Relaxed structures from a DFT study of these cases:
- a Ga vacancy near the interface of amorphous Al2O3 on amorphous InGaZnO4
- a Ga vacancy with added H near the interface of amorphous Al2O3 on amorphous InGaZnO4

They can include metastable forms and reference structures, such as a clean host or a free molecule. Learned potentials proposed many of the starting structures, and made any amorphous part.

A periodic cell (Al52Ga19HIn20O158Zn20), relaxed in r2SCAN:
270
Lattice="11 0 0 0 11 0 0 0 25.6374" pbc="T T T"
O 7.592 9.472 0.213
O 0.287 9.904 0.243
Ga 8.3 3.757 0.322
In 2.571 3.937 0.496
O 5.697 7.174 0.644
Zn 6.971 0.244 0.707
Zn 3.56 0.522 0.689
Ga 5.692 5.29 1.089
O 8.954 5.341 1.095
In 3.569 7.499 1.107
O 1.384 7.705 1.138
In 9.42 9.073 1.07
O 5.857 3.218 1.179
In 10.942 6.132 1.18
O 3.837 5.373 1.303
O 3.077 2.192 1.633
O 9.089 2.67 1.609
O 3.341 9.787 1.589
O 0.399 0.959 1.739
Zn 10.994 2.882 1.65
Zn 1.464 9.623 1.866
O 0.926 4.471 2.182
O 5.811 0.275 2.337
O 8.783 10.6 2.446
Ga 5.801 2.104 2.582
O 9.64 7.533 2.555
O 6.382 5.551 2.871
Zn 8.428 5.817 2.97
Ga 10.36 0.289 3.089
O 4.271 7.678 3.114
Ga 2.838 2.017 3.435
Zn 8.845 2.876 3.515
O 0.385 9.716 3.507
In 4.255 9.857 3.5
O 1.05 6.721 3.729
O 7.167 2.06 3.821
O 4.59 2.664 3.889
Zn 4.985 4.676 3.99
Ga 1.328 4.874 3.979
Ga 10.719 7.972 4.011
O 2.875 0.335 4.109
In 7.365 10.901 4.139
O 1.615 2.995 4.349
O 9.334 4.555 4.256
Zn 2.869 7.114 4.349
In 6.002 7.308 4.34
O 6.016 9.371 4.444
O 10.089 1.46 4.476
O 3.195 5.172 4.558
O 7.899 6.884 5.036
Zn 1.596 10.2 5.059
O 2.951 8.841 5.177
Ga 5.694 2.401 5.528
O 6.167 4.207 5.531
O 8.743 10.026 5.476
Zn 0.116 2.933 5.66
O 10.626 8.105 5.811
O 6.552 0.856 5.943
O 0.835 4.892 5.899
In 8.269 4.973 5.981
O 4.995 6.836 6.151
In 2.775 4.021 6.372
In 9.73 0.536 6.464
O 4.114 2.307 6.577
In 8.628 8.22 6.65
O 0.753 10.732 6.715
Zn 0.281 6.513 6.776
O 9.696 2.632 7.009
In 3.826 8.298 7.027
Zn 2.743 0.911 7.173
O 1.471 2.489 7.173
Zn 5.619 5.415 7.395
O 9.395 6.275 7.405
O 4.107 10.398 7.396
O 1.706 7.66 7.666
In 6.32 10.796 7.691
O 7.403 4.432 7.806
O 7.008 8.779 7.874
Ga 0.757 9.27 7.878
O 3.971 4.509 7.992
O 8.416 0.413 8.124
In 8.079 2.554 8.511
O 6.063 1.922 8.619
Ga 4.397 2.752 8.552
O 10.068 9.023 8.657
In 0.225 3.031 8.783
Zn 8.496 5.519 9.039
O 4.133 8.332 9.127
O 3.319 1.241 9.156
O 5.938 6.142 9.256
O 1.867 9.83 9.278
Ga 3.855 10.239 9.359
O 10.881 1.158 9.643
O 9.439 3.808 9.652
Zn 2.244 7.71 9.713
In 6.231 8.162 9.795
O 5.744 10.447 9.79
O 1.67 3.9 9.994
In 9.317 10.878 9.961
Zn 1.622 0.554 10.109
Ga 9.98 7.878 10.179
O 8.354 7.005 10.291
O 4.564 3.46 10.388
O 0.505 6.935 10.448
Zn 6.087 1.347 10.523
Ga 4.852 5.32 10.456
O 8.054 1.487 10.575
O 3.184 6.261 10.785
Ga 2.903 3.046 11.167
O 9.733 9.359 11.339
H 3.529 6.898 11.437
O 3.504 10.078 11.378
In 1.129 5.25 11.574
O 2.153 1.471 11.686
In 9.225 2.788 11.69
O 2.85 8.782 11.682
O 6.055 8.577 11.908
Zn 7.585 6.209 11.997
O 5.62 5.827 12.062
O 5.27 1.251 12.241
Zn 5.301 10.321 12.242
O 0.005 3.565 12.302
O 8.222 4.465 12.436
O 2.832 4.236 12.573
O 10.117 1.025 12.796
Ga 0.92 1.367 13
Ga 9.694 8.933 13.134
Ga 2.022 9.24 13.235
Zn 4.473 4.837 13.289
O 8.324 7.667 13.318
O 0.472 8.249 13.447
O 0.51 5.609 13.619
Ga 5.961 2.01 13.712
Ga 6.648 8.377 13.671
O 7.803 2.138 13.822
O 1.569 10.841 13.923
O 5.913 3.819 14.111
Al 0.072 3.974 14.084
Al 7.808 4.005 14.076
O 6.329 10.152 14.08
O 1.004 2.506 14.384
Al 0.595 6.954 14.662
O 9.54 9.909 14.664
In 9.345 1.033 14.805
O 3.111 9.056 14.821
O 9.47 3.75 14.888
O 7.527 5.548 15.039
O 4.153 5.732 15.217
O 5.729 7.591 15.218
O 5.347 1.407 15.394
Al 3.752 7.51 15.501
O 2.058 6.768 15.57
Al 2.068 10.402 15.632
Al 5.866 5.615 15.734
O 10.256 7.206 15.734
Al 6.245 10.897 15.66
O 3.124 3.401 15.831
Al 2.484 5.04 16.026
Al 1.461 2.513 16.096
O 0.716 4.28 16.084
Al 8.658 6.481 16.077
Al 9.88 8.962 16.15
O 7.866 0.287 16.255
O 2.314 0.984 16.297
O 0.579 9.617 16.324
Al 4.637 2.735 16.404
O 8.219 8.232 16.38
O 10.58 1.855 16.531
Al 9.831 3.548 16.692
O 5.747 4.101 16.781
O 5.54 9.715 16.766
Al 6.552 8.195 16.908
O 8.946 5.122 17.216
O 8.082 2.795 17.273
O 6.671 6.369 17.337
O 3.96 7.661 17.326
Al 7.285 4.321 17.626
O 2.805 10.109 17.586
Al 7.917 1.133 17.796
O 2.538 5.242 17.807
O 4.339 1.929 17.933
Al 4.271 9.303 17.905
O 1.594 2.582 18.048
Al 1.048 9.575 18.037
Al 2.683 1.054 18.131
Al 2.747 6.862 18.392
O 10.361 3.508 18.503
O 10.203 9.097 18.459
Al 10.922 1.771 18.597
Al 1.176 4.308 18.607
O 1.402 7.952 18.565
O 6.503 0.493 18.655
O 6.722 8.481 18.701
O 0.945 0.188 18.789
O 9.356 0.795 18.762
O 0.14 5.754 18.864
Al 7.21 6.768 19.137
Al 9.478 5.047 19.199
O 7.477 4.746 19.334
O 8.955 6.845 19.312
Al 10.711 7.436 19.252
Al 5.151 1.495 19.477
Al 9.501 10.273 19.633
O 4.566 9.325 19.668
Al 6.406 9.944 19.815
O 3.375 0.852 19.866
O 3.476 6.724 19.98
O 1.885 4.244 20.327
O 0.483 1.893 20.413
O 5.963 6.377 20.353
O 6.019 2.786 20.454
O 8.026 10.134 20.508
Al 1.004 0.183 20.698
Al 6.172 4.61 20.793
Al 4.869 7.741 20.791
O 2.095 9.745 20.843
O 5.593 0.337 20.889
O 9.783 4.714 20.931
O 0.131 7.476 20.98
O 10.484 10.331 21.05
Al 3.78 10.461 20.971
Al 2.958 5.451 21.082
Al 1.301 2.99 21.459
O 6.228 8.765 21.466
O 4.391 4.548 21.632
Al 6.62 1.648 21.833
Al 0.063 5.785 21.807
Al 1.68 8.169 21.781
O 3.627 8.246 22.028
O 1.831 6.271 22.163
Al 7.614 9.605 22.15
O 8.287 2.33 22.253
O 7.206 4.846 22.302
Al 8.893 4.191 22.39
O 1.016 0.461 22.513
O 2.699 2.449 22.484
O 0.435 3.96 22.628
O 3.882 10.935 22.767
Al 4.154 3.351 22.92
Al 10.629 10.234 22.86
O 7 0.088 23.011
O 9.086 9.07 22.988
O 5.625 2.387 23.129
O 9.794 5.943 23.079
Al 2.474 0.852 23.31
O 0.784 8.851 23.276
O 5.039 6.43 23.56
Al 6.59 5.749 23.712
Al 4.153 7.896 23.659
Al 9.287 7.456 23.773
Al 5.363 10.823 23.759
Al 8.727 1.726 23.883
O 10.019 0.526 24.174
O 9.323 3.545 24.205
O 7.585 7.161 24.192
Al 0.111 3.926 24.332
O 5.37 9.114 24.255
O 4.063 3.461 24.683
O 2.833 8.025 24.779
O 2.155 0.525 24.966
Al 5.723 2.636 25.032
Al 1.051 8.385 25.024
O 6.694 4.597 25.094
O 5.207 0.806 25.237
O 7.516 1.945 25.183
O 0.994 5.146 25.214
O 10.273 7.657 25.233
Al 6.568 8.216 25.212
O 0.593 2.568 25.343
Al 0.453 0.734 25.514

A periodic cell (Al52Ga19HIn20O158Zn20), relaxed in r2SCAN:
270
Lattice="11 0 0 0 11 0 0 0 25.6374" pbc="T T T"
O 7.589 9.484 0.235
Ga 8.311 3.748 0.318
O 0.291 9.918 0.26
In 2.58 3.945 0.483
Zn 6.944 0.252 0.676
Zn 3.568 0.521 0.657
O 5.726 7.188 0.737
Ga 5.698 5.291 1.097
O 8.966 5.324 1.117
In 3.571 7.494 1.106
In 9.416 9.086 1.075
O 5.864 3.219 1.192
In 10.937 6.143 1.165
O 1.379 7.712 1.167
O 3.842 5.37 1.329
O 3.084 2.193 1.613
O 9.081 2.66 1.627
Zn 10.985 2.893 1.644
O 3.337 9.798 1.579
O 0.41 0.973 1.753
Zn 1.464 9.628 1.879
O 0.909 4.486 2.184
O 5.814 0.276 2.341
O 8.787 10.596 2.484
Ga 5.787 2.102 2.585
O 9.62 7.543 2.569
O 6.377 5.536 2.9
Zn 8.434 5.809 2.974
Ga 10.362 0.302 3.093
O 4.239 7.687 3.127
Ga 2.817 2.015 3.403
Zn 8.805 2.866 3.516
O 0.387 9.729 3.531
In 4.262 9.872 3.469
O 1.021 6.736 3.769
O 7.129 2.052 3.87
O 4.565 2.668 3.885
Zn 4.951 4.674 3.99
Ga 1.313 4.886 3.966
Ga 10.694 7.997 4.019
O 2.878 0.341 4.091
In 7.35 10.886 4.15
O 1.618 3.003 4.34
O 9.292 4.533 4.285
Zn 2.833 7.142 4.345
In 5.991 7.296 4.308
O 5.999 9.355 4.44
O 10.066 1.454 4.498
O 3.17 5.196 4.564
O 7.872 6.885 5.059
Zn 1.6 10.257 5.071
O 2.937 8.87 5.192
Ga 5.666 2.374 5.509
O 6.126 4.19 5.547
O 8.716 10.023 5.503
Zn 0.043 2.931 5.604
O 10.583 8.098 5.827
O 6.433 0.786 5.949
O 0.779 4.862 5.88
In 8.194 4.961 5.986
O 5.02 6.859 6.161
In 2.722 3.972 6.319
In 9.706 0.521 6.499
O 4.094 2.298 6.592
Zn 0.195 6.472 6.725
In 8.577 8.225 6.667
O 0.719 10.704 6.728
O 9.622 2.627 7.011
In 3.834 8.321 6.988
O 1.394 2.452 7.106
Zn 2.704 0.942 7.301
Zn 5.58 5.452 7.433
O 9.332 6.252 7.412
O 1.667 7.604 7.629
O 3.975 10.387 7.601
In 6.194 10.799 7.747
O 7.325 4.427 7.835
O 3.902 4.569 7.918
O 6.921 8.785 7.89
Ga 0.722 9.225 7.863
O 8.332 0.39 8.131
In 8.016 2.533 8.527
Ga 4.412 2.848 8.508
O 6.005 1.867 8.635
O 10.006 8.992 8.583
In 0.158 3.028 8.716
Zn 8.465 5.483 9.057
O 4.027 8.12 9.101
O 3.191 1.548 9.224
O 5.879 6.12 9.332
O 1.772 9.805 9.3
Zn 2.251 7.238 9.487
O 10.817 1.147 9.565
Ga 3.689 9.941 9.557
O 9.385 3.781 9.65
In 6.246 8.125 9.805
O 1.596 3.898 9.911
O 5.565 10.348 9.864
Zn 1.555 0.554 10.046
In 9.263 10.882 9.956
Ga 9.959 7.862 10.105
O 4.611 3.539 10.335
O 0.452 6.847 10.299
O 8.32 7.004 10.269
Zn 6.005 1.31 10.527
Ga 4.704 5.407 10.538
O 7.99 1.475 10.589
Ga 2.906 2.932 10.892
O 3.043 6.212 10.866
O 9.737 9.342 11.264
In 1.151 5.211 11.527
O 3.32 9.806 11.45
O 2.129 1.443 11.62
In 9.216 2.768 11.69
O 6.036 8.502 11.908
Zn 7.598 6.23 12.02
O 5.582 5.833 12.147
O 5.207 1.17 12.229
Zn 5.123 10.224 12.206
O 0.015 3.533 12.296
O 2.912 4.128 12.417
O 8.238 4.485 12.405
H 3.799 7.375 12.611
O 10.141 0.981 12.741
Ga 2.205 9.214 12.762
Ga 0.945 1.316 12.951
Ga 9.779 8.952 13.071
O 0.593 8.283 13.212
Zn 4.453 4.727 13.309
O 8.369 7.705 13.268
O 3.405 7.845 13.367
O 0.582 5.584 13.542
Ga 5.994 1.933 13.647
Ga 6.698 8.414 13.672
O 1.665 10.701 13.738
O 7.842 2.127 13.75
O 5.94 3.749 13.975
Al 7.814 4.003 14.042
O 6.373 10.197 14.013
Al 0.126 3.96 14.09
O 1.024 2.426 14.363
Al 0.69 7.006 14.483
O 9.622 9.928 14.601
In 9.406 1.066 14.776
O 9.489 3.751 14.841
O 7.513 5.55 14.991
O 4.182 5.697 15.129
Al 3.726 7.509 15.179
O 5.778 7.611 15.173
O 5.412 1.429 15.376
O 3.289 9.312 15.422
O 2.068 6.788 15.501
O 10.301 7.256 15.518
Al 1.928 10.455 15.461
Al 6.349 10.936 15.607
O 3.14 3.397 15.803
Al 5.864 5.725 15.756
Al 8.728 6.495 15.942
O 0.748 4.273 15.983
Al 2.507 5.069 16.003
Al 1.49 2.496 16.101
Al 9.918 8.968 16.085
O 7.959 0.331 16.215
O 2.292 0.918 16.311
O 8.267 8.22 16.334
O 0.583 9.666 16.346
Al 4.671 2.757 16.39
O 10.591 1.877 16.507
Al 9.848 3.577 16.666
O 5.78 4.137 16.713
O 5.685 9.775 16.733
Al 6.585 8.213 16.931
Al 4.027 9.367 17.043
O 9.004 5.186 17.137
O 8.112 2.864 17.221
O 4.051 7.617 17.188
O 6.689 6.385 17.335
Al 7.318 4.41 17.574
Al 7.97 1.205 17.754
O 2.554 5.288 17.775
O 4.34 1.97 17.92
O 1.611 2.6 18.034
O 2.883 10.189 17.969
Al 1.107 9.62 18.084
Al 2.711 1.047 18.188
Al 2.868 6.932 18.341
O 10.376 3.538 18.476
O 1.438 7.946 18.491
O 10.252 9.122 18.507
O 6.53 0.607 18.578
Al 10.928 1.801 18.631
Al 1.243 4.333 18.629
O 6.843 8.526 18.677
O 0.914 0.237 18.825
O 9.345 0.822 18.787
O 0.183 5.752 18.912
Al 7.267 6.82 19.135
Al 9.505 5.067 19.203
Al 10.77 7.459 19.23
O 7.532 4.788 19.297
O 9.015 6.861 19.303
Al 5.167 1.585 19.477
Al 6.387 10.062 19.605
Al 9.465 10.27 19.648
O 3.408 0.972 19.934
O 4.736 9.338 19.883
O 3.519 6.754 19.959
O 1.955 4.242 20.326
O 6.008 6.431 20.333
O 0.484 1.938 20.437
O 6.027 2.884 20.446
O 7.951 10.043 20.484
Al 0.981 0.208 20.718
Al 6.199 4.682 20.791
Al 4.922 7.807 20.846
O 5.696 0.436 20.854
O 9.789 4.731 20.938
O 2.104 9.78 20.856
Al 3.809 10.499 20.908
O 0.158 7.513 20.973
Al 2.987 5.503 21.062
O 10.437 10.384 21.076
Al 1.341 3.015 21.47
O 4.416 4.63 21.672
Al 6.63 1.708 21.816
Al 0.058 5.807 21.803
Al 1.713 8.195 21.794
O 6.249 8.562 21.875
O 1.811 6.271 22.136
O 3.594 8.161 22.08
O 8.298 2.361 22.249
Al 7.6 9.595 22.166
O 7.222 4.891 22.314
Al 8.902 4.209 22.399
O 1.02 0.476 22.526
O 2.724 2.47 22.508
O 0.445 3.973 22.628
O 3.924 10.936 22.732
Al 4.172 3.396 22.925
Al 10.626 10.245 22.876
O 7.032 0.114 23.033
O 9.098 9.089 23.009
O 5.65 2.443 23.128
O 9.801 5.969 23.082
Al 2.507 0.847 23.286
O 0.792 8.867 23.288
Al 6.614 5.771 23.741
O 5.044 6.43 23.742
Al 4.169 7.909 23.695
Al 5.386 10.81 23.749
Al 9.285 7.477 23.786
Al 8.709 1.709 23.869
O 10.024 0.54 24.189
O 9.331 3.553 24.213
Al 0.12 3.927 24.328
O 7.612 7.155 24.276
O 5.32 9.145 24.381
O 4.079 3.486 24.692
O 2.824 8.018 24.803
O 2.165 0.526 24.947
Al 5.734 2.659 25.025
Al 1.055 8.399 25.034
O 6.711 4.596 25.114
O 5.214 0.828 25.218
O 7.524 1.958 25.189
O 0.999 5.15 25.215
O 10.282 7.669 25.247
Al 6.559 8.215 25.251
O 0.605 2.578 25.356
Al 0.466 0.744 25.507

A periodic cell (Al52Ga19HIn20O158Zn20), relaxed in r2SCAN:
270
Lattice="11 0 0 0 11 0 0 0 25.6374" pbc="T T T"
O 7.588 9.483 0.22
Ga 8.299 3.752 0.321
O 0.292 9.922 0.255
In 2.574 3.948 0.481
Zn 6.944 0.25 0.678
Zn 3.559 0.532 0.666
O 5.713 7.193 0.677
Ga 5.696 5.301 1.088
O 8.958 5.334 1.102
In 3.572 7.504 1.093
O 1.387 7.716 1.137
In 9.417 9.089 1.072
O 5.868 3.218 1.187
In 10.937 6.149 1.162
O 3.841 5.379 1.307
O 3.079 2.203 1.616
O 9.07 2.669 1.629
O 3.345 9.795 1.565
Zn 10.976 2.899 1.651
O 0.398 0.977 1.752
Zn 1.47 9.628 1.874
O 0.908 4.49 2.186
O 5.815 0.279 2.333
O 8.797 10.586 2.492
Ga 5.804 2.103 2.589
O 9.64 7.537 2.558
O 6.377 5.548 2.884
Zn 8.434 5.806 2.97
Ga 10.373 0.294 3.107
O 4.25 7.692 3.118
Ga 2.825 2.018 3.41
Zn 8.82 2.859 3.529
O 0.406 9.726 3.533
In 4.275 9.875 3.461
O 1.058 6.746 3.751
O 7.143 2.041 3.874
O 4.576 2.661 3.888
Zn 4.971 4.669 3.992
Ga 1.333 4.895 3.968
Ga 10.716 7.988 4.011
O 2.874 0.331 4.069
In 7.369 10.888 4.174
O 1.63 3.01 4.348
O 9.294 4.538 4.281
In 5.99 7.301 4.325
Zn 2.863 7.147 4.369
O 6.016 9.359 4.427
O 10.083 1.45 4.509
O 3.191 5.197 4.566
O 7.872 6.885 5.064
Zn 1.619 10.244 5.086
O 2.974 8.877 5.212
Ga 5.667 2.371 5.522
O 6.139 4.184 5.54
O 8.74 10.034 5.524
Zn 0.061 2.938 5.622
O 10.591 8.089 5.812
O 0.799 4.881 5.88
O 6.429 0.779 5.963
In 8.206 4.963 5.991
O 5.021 6.878 6.184
In 2.736 3.977 6.33
In 9.738 0.52 6.533
O 4.097 2.291 6.608
Zn 0.216 6.491 6.739
In 8.597 8.227 6.671
O 0.766 10.706 6.76
O 9.638 2.625 7.018
In 3.85 8.347 7.032
O 1.405 2.468 7.126
Zn 2.703 0.942 7.36
Zn 5.597 5.466 7.443
O 9.346 6.258 7.417
O 1.69 7.634 7.657
O 3.978 10.389 7.68
O 7.337 4.423 7.834
In 6.193 10.8 7.776
O 3.926 4.571 7.924
O 6.938 8.789 7.903
Ga 0.769 9.26 7.935
O 8.342 0.39 8.15
In 8.024 2.53 8.53
Ga 4.428 2.85 8.519
O 10.042 9.009 8.604
O 6.013 1.858 8.653
In 0.173 3.026 8.749
Zn 8.477 5.485 9.062
O 4.048 8.111 9.16
O 3.18 1.593 9.263
O 5.931 6.126 9.341
O 1.812 9.796 9.395
O 10.855 1.111 9.528
Zn 2.275 7.254 9.518
O 9.383 3.772 9.656
Ga 3.716 9.907 9.702
In 6.295 8.129 9.83
O 1.587 3.938 9.936
O 5.59 10.338 9.908
In 9.278 10.894 9.984
Zn 1.569 0.538 10.137
Ga 9.993 7.886 10.129
O 4.639 3.537 10.343
O 0.489 6.872 10.315
O 8.363 7.013 10.276
Ga 4.767 5.391 10.542
Zn 6.014 1.309 10.551
O 7.999 1.478 10.606
O 3.094 6.185 10.848
Ga 2.907 2.959 10.88
O 9.752 9.354 11.293
In 1.179 5.27 11.563
O 3.37 9.818 11.617
O 2.085 1.518 11.657
In 9.192 2.793 11.712
O 6.104 8.481 11.936
Zn 7.637 6.277 12.036
O 5.617 5.833 12.159
O 5.242 1.174 12.255
O 10.912 3.717 12.298
Zn 5.167 10.217 12.306
O 2.946 4.181 12.396
O 8.174 4.495 12.409
H 3.693 7.145 12.526
O 10.137 1.075 12.771
Ga 0.96 1.305 13.04
Ga 9.857 8.939 13.098
Ga 2.405 9.236 13.117
O 3.358 7.56 13.335
O 8.417 7.694 13.301
O 0.64 8.324 13.307
Zn 4.449 4.797 13.356
O 0.718 5.623 13.614
Ga 5.985 1.958 13.68
Ga 6.743 8.399 13.714
O 7.832 2.166 13.801
O 1.575 10.78 13.852
O 5.913 3.771 14.011
Al 0.1 4.046 14.095
Al 7.789 4.035 14.067
O 6.347 10.171 14.057
O 1.059 2.572 14.313
Al 0.751 7.054 14.552
O 9.557 9.924 14.605
In 9.354 1.035 14.794
O 9.473 3.865 14.85
O 7.487 5.572 15.019
O 3.202 9.278 14.997
O 4.177 5.723 15.2
Al 3.743 7.564 15.218
O 5.79 7.62 15.21
O 5.368 1.43 15.381
O 10.311 7.247 15.543
O 2.079 6.832 15.641
Al 2.018 10.448 15.574
Al 6.246 10.909 15.654
O 3.128 3.434 15.802
Al 5.852 5.733 15.804
Al 8.746 6.48 15.942
O 0.72 4.306 16.049
Al 2.506 5.096 16.021
Al 1.463 2.551 16.064
Al 9.908 8.963 16.075
O 7.878 0.309 16.23
O 2.282 1.01 16.275
O 0.557 9.665 16.33
O 10.571 1.903 16.44
Al 4.646 2.77 16.384
O 8.269 8.2 16.354
Al 9.836 3.593 16.66
O 5.768 4.131 16.737
O 5.602 9.743 16.788
Al 6.591 8.214 16.922
O 8.096 2.844 17.224
O 8.967 5.184 17.168
O 4.004 7.678 17.251
O 6.645 6.392 17.376
Al 7.303 4.381 17.592
O 2.802 10.185 17.677
Al 7.93 1.183 17.765
O 2.556 5.251 17.801
Al 4.252 9.313 17.827
O 4.334 1.962 17.909
O 1.581 2.605 18.03
Al 1.057 9.607 18.043
Al 2.681 1.068 18.114
Al 2.787 6.904 18.308
O 10.356 3.535 18.475
O 1.42 7.97 18.54
O 10.225 9.116 18.496
O 6.52 0.558 18.637
Al 10.929 1.81 18.622
Al 1.198 4.337 18.602
O 9.363 0.837 18.737
O 6.803 8.518 18.704
O 0.918 0.224 18.801
O 0.155 5.771 18.867
Al 7.243 6.801 19.142
Al 9.493 5.071 19.198
Al 10.736 7.463 19.25
O 7.505 4.764 19.315
O 8.983 6.857 19.334
Al 5.152 1.539 19.454
O 4.594 9.356 19.62
Al 9.512 10.312 19.623
Al 6.42 9.986 19.776
O 3.373 0.914 19.867
O 3.497 6.754 19.927
O 1.908 4.262 20.318
O 5.988 6.409 20.35
O 0.483 1.931 20.424
O 6.021 2.823 20.446
O 8.03 10.197 20.499
Al 1.01 0.213 20.696
Al 4.877 7.781 20.738
Al 6.187 4.643 20.779
O 2.112 9.777 20.84
O 5.597 0.372 20.866
O 9.803 4.724 20.93
Al 3.797 10.504 20.927
Al 2.979 5.492 21.041
O 0.148 7.501 20.981
O 10.485 10.368 21.052
Al 1.323 3.021 21.458
O 6.23 8.8 21.453
O 4.404 4.591 21.626
Al 6.62 1.677 21.815
Al 0.08 5.807 21.8
Al 1.699 8.192 21.767
O 3.641 8.235 22.01
O 1.849 6.288 22.143
Al 7.62 9.636 22.125
O 8.291 2.351 22.245
O 7.218 4.868 22.299
Al 8.903 4.207 22.381
O 1.021 0.486 22.512
O 2.715 2.473 22.485
O 0.453 3.981 22.632
O 3.891 10.947 22.747
Al 4.165 3.388 22.91
Al 10.636 10.255 22.852
O 7.005 0.114 23.003
O 9.085 9.09 22.978
O 5.635 2.42 23.122
O 9.809 5.963 23.076
Al 2.488 0.868 23.295
O 0.792 8.873 23.273
O 5.046 6.435 23.622
Al 4.158 7.901 23.643
Al 6.602 5.758 23.714
Al 5.368 10.827 23.738
Al 9.291 7.478 23.762
Al 8.724 1.733 23.869
O 10.023 0.542 24.177
O 9.326 3.557 24.205
O 7.597 7.168 24.201
Al 0.112 3.939 24.328
O 5.372 9.123 24.253
O 4.072 3.481 24.68
O 2.837 8.037 24.77
O 2.154 0.545 24.954
Al 5.727 2.652 25.021
Al 1.057 8.407 25.018
O 6.699 4.604 25.102
O 5.209 0.817 25.219
O 7.52 1.957 25.178
O 0.998 5.158 25.214
O 10.274 7.678 25.231
Al 6.567 8.22 25.211
O 0.588 2.586 25.356
Al 0.454 0.75 25.512
